Relaxed point defects in AgAsS (Pnma)

Each is one defect in a periodic cell, named by the atoms that it adds and removes. Nearby atoms may have rearranged, and its site needn't be the most stable one. Unless it was free, the lattice is the bulk crystal's, which may come from another functional.

Pd in place of one Ag atom (Ag15As16PdS16, charge +1), relaxed in r2SCAN:
48
Lattice="0 7.7264 -6.0476 0 -7.7264 -6.0476 -12.0294 0 0" pbc="T T T"
As -5.974 1.01 -11.248
S -1.867 0.941 -10.824
S -8.04 0.983 -10.371
As -11.806 0.889 -10.02
Ag -4.019 -2.888 -9.482
Ag -4.052 0.986 -9.513
Ag -8.008 -0.934 -8.684
Ag -7.985 2.856 -8.648
As -0.098 -0.983 -8.267
As -0.08 2.847 -8.305
As -0.094 -4.862 -8.221
S -4.113 -4.805 -7.787
S -4.115 -0.941 -7.821
S -4.099 2.923 -7.832
S -10.125 -1.014 -7.292
S -10.135 2.934 -7.294
S -10.1 -4.928 -7.247
As -6.141 -4.798 -6.878
As -6.133 -0.929 -6.893
As -6.106 2.921 -6.882
Ag -1.956 -0.965 -6.48
Ag -1.936 2.87 -6.496
Ag -1.961 -4.858 -6.436
Ag -1.993 6.749 -6.435
Pd -10.043 -6.742 -5.694
Ag -10.004 -2.944 -5.651
Ag -10.06 0.959 -5.667
Ag -10.043 4.886 -5.668
As -5.921 -2.862 -5.215
As -5.9 0.988 -5.22
As -5.893 4.856 -5.217
S -1.883 -2.883 -4.791
S -1.915 0.961 -4.795
S -1.872 4.776 -4.792
S -7.921 0.973 -4.294
S -7.912 4.851 -4.283
S -7.915 -2.892 -4.227
As -11.897 -2.912 -3.862
As -11.93 0.945 -3.863
As -11.888 4.802 -3.846
Ag -4.033 -2.861 -3.451
Ag -4.045 0.995 -3.416
Ag -8.053 -0.928 -2.585
Ag -8.014 2.911 -2.636
As -0.143 -0.966 -2.189
S -4.132 -0.947 -1.754
S -10.184 -0.83 -1.166
As -6.146 -0.942 -0.817

Pd in place of one Ag atom (Ag15As16PdS16, charge +2, atomic moments summing to 0.8 μB), loosely relaxed in r2SCAN:
48
Lattice="0 7.7264 -6.0476 0 -7.7264 -6.0476 -12.0294 0 0" pbc="T T T"
As -5.957 0.987 -11.258
S -1.896 0.954 -10.855
S -8.021 0.998 -10.392
As -11.847 0.939 -10.063
Ag -4.022 -2.882 -9.483
Ag -4.064 0.993 -9.498
Ag -7.984 -0.923 -8.714
Ag -7.98 2.869 -8.67
As -0.072 -0.956 -8.3
As -0.079 2.861 -8.314
As -0.101 -4.869 -8.212
S -4.118 -4.809 -7.809
S -4.104 -0.942 -7.831
S -4.102 2.925 -7.834
S -10.116 -0.994 -7.315
S -10.135 2.914 -7.311
S -10.128 -4.938 -7.208
As -6.131 -4.811 -6.883
As -6.119 -0.94 -6.903
As -6.108 2.907 -6.885
Ag -1.945 -0.956 -6.485
Ag -1.941 2.88 -6.488
Ag -1.985 -4.838 -6.437
Ag -2.005 6.741 -6.424
Pd -10.037 -6.78 -5.713
Ag -10.014 -2.918 -5.678
Ag -10.058 0.957 -5.681
Ag -10.03 4.848 -5.678
As -5.919 -2.87 -5.221
As -5.905 0.978 -5.218
As -5.901 4.836 -5.212
S -1.887 -2.872 -4.811
S -1.894 0.964 -4.806
S -1.865 4.778 -4.794
S -7.927 0.965 -4.294
S -7.917 4.83 -4.272
S -7.919 -2.888 -4.249
As -11.908 -2.903 -3.875
As -11.923 0.942 -3.858
As -11.889 4.797 -3.849
Ag -4.035 -2.863 -3.447
Ag -4.036 0.989 -3.422
Ag -8.038 -0.938 -2.599
Ag -8.022 2.895 -2.619
As -0.143 -0.978 -2.189
S -4.131 -0.951 -1.762
S -10.184 -0.876 -1.175
As -6.142 -0.963 -0.824

Pd in place of one Ag atom (Ag31As32PdS32, charge -1), relaxed in r2SCAN:
96
Lattice="12.0294 -7.7264 0 -12.0294 -7.7264 0 0 -7.7264 -12.0952" pbc="T T T"
Ag 1.985 -18.435 -11.681
Ag 1.97 -14.488 -11.698
Ag 1.988 -10.533 -11.674
Pd -10.083 -14.488 -11.619
As 6.142 -18.359 -11.276
As -5.886 -18.334 -11.276
As 6.144 -14.483 -11.262
As -5.932 -14.483 -11.246
S -1.884 -18.345 -10.83
S -1.898 -14.476 -10.823
S 10.135 -14.476 -10.808
S -1.885 -10.606 -10.829
S -7.991 -14.48 -10.418
S 4.136 -18.348 -10.331
S 4.122 -14.481 -10.344
S 4.14 -10.612 -10.327
As 0.227 -6.755 -10.038
As 0.123 -18.364 -9.879
As 0.118 -14.48 -9.891
As 0.122 -10.596 -9.879
Ag -4.027 -18.354 -9.473
Ag -4.058 -14.491 -9.483
Ag 8.004 -14.489 -9.46
Ag -4.029 -10.626 -9.474
Ag 4.032 -16.409 -8.664
Ag -8.002 -12.599 -8.698
Ag 4.032 -12.549 -8.663
Ag 4.029 -8.628 -8.692
As -0.12 -20.318 -8.283
As -0.126 -16.424 -8.257
As -0.127 -12.538 -8.257
As -0.121 -8.643 -8.282
S -4.134 -16.417 -7.793
S -4.134 -12.558 -7.795
S 7.906 -12.551 -7.785
S -4.124 -8.697 -7.787
S 1.883 -16.418 -7.313
S 1.883 -12.554 -7.313
S -10.139 -12.548 -7.326
S 1.889 -8.695 -7.326
As -6.155 -12.558 -6.878
As 5.89 -12.55 -6.864
As -6.14 -8.69 -6.866
As 5.875 -8.683 -6.875
Ag -1.975 -16.416 -6.453
Ag -1.976 -12.54 -6.453
Ag 10.084 -12.547 -6.464
Ag -1.947 -8.674 -6.465
Ag 1.975 -6.76 -5.653
Ag 1.964 -14.49 -5.632
Ag -10.061 -10.638 -5.642
Ag 1.97 -10.611 -5.643
As -5.901 -14.483 -5.222
As 6.132 -14.483 -5.219
As -5.904 -10.624 -5.224
As 6.126 -10.616 -5.221
S -1.887 -14.48 -4.782
S -1.885 -10.607 -4.779
S 10.144 -10.621 -4.774
S -1.878 -6.75 -4.765
S 4.121 -14.479 -4.288
S -7.914 -10.611 -4.285
S 4.115 -10.621 -4.283
S 4.117 -6.751 -4.28
As 0.119 -14.481 -3.82
As 0.129 -10.618 -3.836
As 0.137 -6.753 -3.836
As 0.129 -2.89 -3.833
Ag -4.032 -14.491 -3.432
Ag -4.036 -10.63 -3.439
Ag 7.994 -10.623 -3.435
Ag -4.034 -6.763 -3.431
Ag 4 -12.547 -2.595
Ag -8.027 -8.68 -2.599
Ag 4.025 -8.686 -2.603
Ag 4.02 -4.812 -2.601
As -0.094 -16.404 -2.163
As -0.096 -12.557 -2.165
As -0.118 -8.69 -2.203
As -0.118 -4.815 -2.199
S -4.124 -12.554 -1.755
S -4.123 -8.697 -1.762
S 7.908 -8.694 -1.752
S -4.124 -4.826 -1.76
S 1.893 -12.662 -1.207
S 1.884 -8.725 -1.243
S -10.134 -8.582 -1.208
S 1.882 -4.789 -1.237
As -6.137 -8.678 -0.825
As 5.897 -8.689 -0.817
As -6.139 -4.837 -0.823
As 5.895 -4.824 -0.817
Ag -1.971 -12.576 -0.398
Ag -1.978 -8.682 -0.407
Ag 10.062 -8.644 -0.396
Ag -1.98 -4.812 -0.404

Pd in place of one Ag atom (Ag31As32PdS32, atomic moments summing to 0.7 μB), relaxed in r2SCAN:
96
Lattice="12.0294 -7.7264 0 -12.0294 -7.7264 0 0 -7.7264 -12.0952" pbc="T T T"
Ag 2.02 -18.413 -11.702
Pd -10.05 -14.488 -11.676
Ag 1.985 -14.501 -11.7
Ag 1.991 -10.595 -11.706
As 6.151 -18.353 -11.279
As -5.886 -18.343 -11.275
As -5.949 -14.471 -11.254
As 6.151 -14.489 -11.279
S 10.187 -14.511 -10.859
S -1.877 -18.368 -10.846
S -1.903 -14.499 -10.845
S -1.881 -10.642 -10.844
S -7.995 -14.474 -10.37
S 4.145 -18.359 -10.328
S 4.136 -14.491 -10.343
S 4.13 -10.622 -10.34
As 0.234 -6.828 -10.025
As 0.135 -18.376 -9.908
As 0.109 -14.512 -9.904
As 0.127 -10.657 -9.894
Ag -4.015 -18.361 -9.48
Ag -4.053 -14.494 -9.487
Ag 8.041 -14.51 -9.494
Ag -4.014 -10.636 -9.474
Ag 4.023 -16.416 -8.67
Ag -7.998 -12.582 -8.674
Ag 4.022 -12.556 -8.676
Ag 4.012 -8.666 -8.695
As -0.097 -20.346 -8.32
As -0.128 -16.447 -8.264
As -0.129 -12.586 -8.257
As -0.116 -8.712 -8.289
S -4.134 -16.424 -7.812
S -4.142 -12.562 -7.8
S 7.905 -12.574 -7.821
S -4.126 -8.702 -7.804
S 1.878 -16.429 -7.312
S -10.149 -12.564 -7.317
S 1.881 -12.581 -7.314
S 1.881 -8.733 -7.315
As -6.154 -12.553 -6.859
As 5.892 -12.565 -6.882
As -6.143 -8.693 -6.872
As 5.877 -8.69 -6.886
Ag -1.988 -16.424 -6.46
Ag -1.99 -12.551 -6.461
Ag 10.077 -12.571 -6.503
Ag -1.961 -8.72 -6.473
Ag -10.033 -10.641 -5.659
Ag 1.997 -6.787 -5.679
Ag 1.979 -14.503 -5.64
Ag 1.982 -10.65 -5.644
As -5.897 -14.492 -5.225
As 6.13 -14.491 -5.221
As -5.907 -10.613 -5.208
As 6.136 -10.626 -5.242
S -1.892 -14.491 -4.8
S 10.161 -10.651 -4.82
S -1.883 -10.633 -4.785
S -1.861 -6.772 -4.818
S 4.119 -14.496 -4.276
S -7.92 -10.604 -4.26
S 4.128 -10.632 -4.291
S 4.119 -6.765 -4.286
As 0.138 -6.782 -3.858
As 0.127 -2.919 -3.854
As 0.111 -14.508 -3.841
As 0.127 -10.646 -3.84
Ag 8.015 -10.645 -3.457
Ag -4.006 -6.775 -3.45
Ag -4.028 -14.493 -3.433
Ag -4.027 -10.622 -3.429
Ag 3.99 -12.548 -2.616
Ag -8.081 -8.68 -2.565
Ag 4.02 -8.698 -2.619
Ag 4.029 -4.834 -2.615
As -0.145 -16.43 -2.192
As -0.095 -12.585 -2.179
As -0.119 -8.716 -2.208
As -0.12 -4.846 -2.213
S -4.124 -12.557 -1.767
S -4.146 -8.688 -1.76
S 7.888 -8.713 -1.783
S -4.135 -4.839 -1.775
S 1.883 -4.819 -1.251
S 1.897 -12.658 -1.198
S 1.883 -8.73 -1.248
S -10.216 -8.586 -1.156
As -6.158 -8.682 -0.812
As 5.885 -8.695 -0.827
As -6.147 -4.827 -0.829
As 5.895 -4.828 -0.824
Ag -1.983 -12.587 -0.409
Ag -1.992 -8.705 -0.416
Ag 10.012 -8.696 -0.408
Ag -1.991 -4.837 -0.419
